Relaxed structures from a DFT study of these cases:
- the reaction Hf* + 4 Cl* → Hf vacancy + HfCl4(g) at a top Hf atom (originally bonded to 4 O and 3 Cl) on chlorinated monoclinic HfO2(-111), with 9.2 Cl per nm²
- the reaction Hf* + 4 Cl* + PMe3(g) → Hf vacancy + HfCl4(PMe3)(g) at a top Hf atom (originally bonded to 4 O and 3 Cl) on chlorinated monoclinic HfO2(-111), with 9.2 Cl per nm²

They can include metastable forms and reference structures, such as a clean host or a free molecule. Learned potentials proposed many of the starting structures, and made any amorphous part.

A molecule (C3Cl4H9HfP), relaxed in r2SCAN+rVV10:
18
C3Cl4H9HfP
Hf -1.819 -1.694 0.306
Cl -0.343 -2.98 -0.982
Cl -3.527 -3.277 0.591
Cl -1.271 -1.343 2.557
Cl -3.052 -0.027 -0.787
P 0.192 0.178 -0.032
C 1.812 -0.324 0.625
C 0.537 0.611 -1.764
C -0.127 1.781 0.766
H 2.131 -1.24 0.128
H 1.719 -0.525 1.692
H 2.56 0.454 0.466
H 1.331 1.357 -1.833
H -0.37 1.005 -2.223
H 0.835 -0.286 -2.306
H 0.698 2.475 0.599
H -0.261 1.628 1.837
H -1.045 2.206 0.361
